Relaxed structures: Hf2Mn3Co

In Hf2Mn3Co, every Co atom was replaced by Fe, Ni or Ru. Each began in the structure of Hf2Mn3Co, and the atoms and the lattice relaxed within its symmetry.

Hf2Mn3Co (R-3m), spin-polarized, relaxed in LDA (GPAW) (doubtful):
{"group": "R-3m", "cell": {"a": 4.691, "c": 12.283}, "sites": [["Co", "3a", 0, 0, 0], ["Hf", "6c", 0, 0, 0.3776], ["Mn", "9d", 0, 0.5, 0.5]]}

Hf2Mn3Ru (R-3m), spin-polarized, relaxed in LDA (GPAW) (doubtful):
{"group": "R-3m", "cell": {"a": 4.775, "c": 12.534}, "sites": [["Hf", "6c", 0, 0, 0.3786], ["Mn", "9d", 0, 0.5, 0.5], ["Ru", "3a", 0, 0, 0]]}
